Relaxed surfaces of Pa2Th2O9 (P-3m1)

Miller indices refer to the conventional cell with roughly a = 3.9 Å, c = 13.8 Å. A slab's termination, or an adsorbate's site, needn't be the most stable one. Unless it was free, the lattice is the bulk crystal's, which may come from another functional.

A (0001) slab (9 O, 2 Pa and 2 Th atoms), relaxed in r2SCAN:
13
Lattice="3.9072 0 0 -1.9536 3.3837 0 0 0 27.834" pbc="T T F"
O 0 2.256 7.879
Th 1.954 1.128 8.662
O 0 0 9.517
O 1.954 1.128 10.996
Pa 0 0 11.83
O 0 2.256 12.184
O 0 0 13.917
O 1.954 1.128 15.65
Pa 0 0 16.004
O 0 2.256 16.838
O 0 0 18.317
Th 0 2.256 19.172
O 1.954 1.128 19.955

A (01-11) slab (36 O, 8 Pa and 8 Th atoms), relaxed in r2SCAN:
52
Lattice="3.9072 0 0 -1.9536 14.2646 0 0 0 28.4935" pbc="T T F"
O 0 2.529 7.916
O 1.954 5.089 8.343
O 0 8.608 8.6
Pa 1.954 2.854 8.861
O 1.954 11.993 8.95
O 1.954 0.623 9.077
Th 0 6.199 9.155
Th 1.954 9.659 9.427
O 0 3.963 9.903
Pa 0 13.023 9.894
O 1.954 7.273 10.045
O 0 10.76 10.381
O 1.954 13.733 10.877
O 1.954 2.836 11.08
O 0 5.994 11.52
O 1.954 9.411 11.801
Pa 0 3.614 12.097
O 0 12.767 12.178
Th 1.954 7.02 12.411
O 0 1.608 12.734
Th 0 10.456 12.755
O 1.954 4.668 12.922
Pa 1.954 13.841 13.128
O 0 8.098 13.342
O 1.954 11.557 13.67
O 1.954 0.117 14.129
O 0 3.896 14.364
O 1.954 6.72 14.824
O 0 10.18 15.152
Pa 1.954 4.437 15.365
O 1.954 13.61 15.571
Th 0 7.822 15.738
O 1.954 2.405 15.759
Th 1.954 11.258 16.083
O 0 5.511 16.316
Pa 1.954 0.4 16.397
O 1.954 8.866 16.693
O 0 12.284 16.974
O 0 1.177 17.413
O 1.954 4.545 17.616
O 0 7.517 18.112
O 1.954 11.005 18.449
O 1.954 0.05 18.59
Pa 0 5.255 18.599
Th 1.954 8.619 19.066
Th 0 12.079 19.339
O 0 3.39 19.417
O 1.954 6.285 19.543
Pa 0 1.159 19.633
O 0 9.67 19.893
O 1.954 13.189 20.15
O 1.954 1.484 20.577

A (01-12) slab (36 O, 8 Pa and 8 Th atoms), relaxed in r2SCAN:
52
Lattice="3.9072 0 0 0 15.4216 0 0 0 28.6394" pbc="T T F"
O 0 3.745 7.869
O 1.954 1.254 8.052
Th 1.954 4.998 8.521
Pa 0 1.762 8.897
O 0 6.23 8.968
O 0 15.102 9.568
O 1.954 3.115 9.669
O 1.954 12.353 10.11
O 0 9.082 10.438
O 1.954 5.506 10.76
Pa 0 13.527 10.854
O 0 2.3 11.07
Th 1.954 10.214 11.054
Th 0 6.81 11.281
O 1.954 14.439 11.645
O 0 11.484 11.797
Pa 1.954 3.298 11.91
O 1.954 7.98 12.052
O 0 4.528 12.43
O 1.954 1.495 12.978
O 0 13.784 13.144
O 1.954 10.424 13.435
O 0 6.973 13.779
Pa 1.954 15.018 13.831
O 1.954 4.067 14.004
Th 0 11.66 14.203
Th 1.954 8.216 14.437
O 0 0.388 14.635
Pa 0 4.858 14.809
O 1.954 12.903 14.86
O 0 9.452 15.205
O 1.954 6.092 15.495
O 0 2.96 15.661
O 1.954 15.349 16.21
O 0 11.896 16.587
Pa 0 1.157 16.729
O 1.954 8.392 16.842
O 0 5.437 16.994
Th 1.954 13.066 17.358
O 1.954 2.155 17.569
Th 0 9.662 17.585
Pa 1.954 6.349 17.785
O 0 14.37 17.879
O 1.954 10.794 18.201
O 0 7.523 18.529
O 0 1.339 18.97
O 1.954 4.774 19.071
Pa 1.954 2.693 19.742
O 1.954 13.646 19.672
Th 0 14.878 20.119
O 0 3.201 20.587
O 1.954 0.71 20.771

A (10-10) slab (36 O, 8 Pa and 8 Th atoms), relaxed in r2SCAN:
52
Lattice="3.9072 0 0 0 13.8574 0 0 0 30.2829" pbc="T T F"
O 1.954 8.334 7.858
Th 0 8.903 8.751
O 0 11.177 8.993
O 0 2.08 9.093
O 1.954 13.846 9.799
Pa 1.954 2.145 10.092
O 1.954 4.414 10.14
O 1.954 9.641 10.162
Pa 1.954 11.85 10.216
O 0 7.674 10.874
Th 0 5.237 11.193
O 0 12.276 11.325
O 0 2.935 11.378
Th 1.954 8.55 12.22
O 1.954 1.6 12.29
O 1.954 6.154 12.303
O 1.954 11.001 12.374
Pa 0 2.072 13.443
O 0 4.536 13.444
O 0 9.345 13.351
Pa 0 11.766 13.506
O 0 13.838 13.588
O 1.954 2.938 14.536
O 1.954 7.745 14.543
Th 1.954 5.322 14.59
O 1.954 12.093 14.62
O 0 1.765 15.662
O 0 6.113 15.74
Th 0 8.535 15.693
O 0 10.919 15.747
O 1.954 0.02 16.695
Pa 1.954 2.092 16.777
O 1.954 9.321 16.839
Pa 1.954 11.785 16.84
O 1.954 4.512 16.932
O 0 2.857 17.909
O 0 7.704 17.98
O 0 12.257 17.993
Th 0 5.308 18.062
O 1.954 10.923 18.905
O 1.954 1.581 18.958
Th 1.954 8.62 19.09
O 1.954 6.183 19.409
Pa 0 2.007 20.067
O 0 4.216 20.12
O 0 9.443 20.143
Pa 0 11.712 20.19
O 0 0.011 20.484
O 1.954 11.777 21.19
O 1.954 2.681 21.29
Th 1.954 4.955 21.532
O 0 5.523 22.425
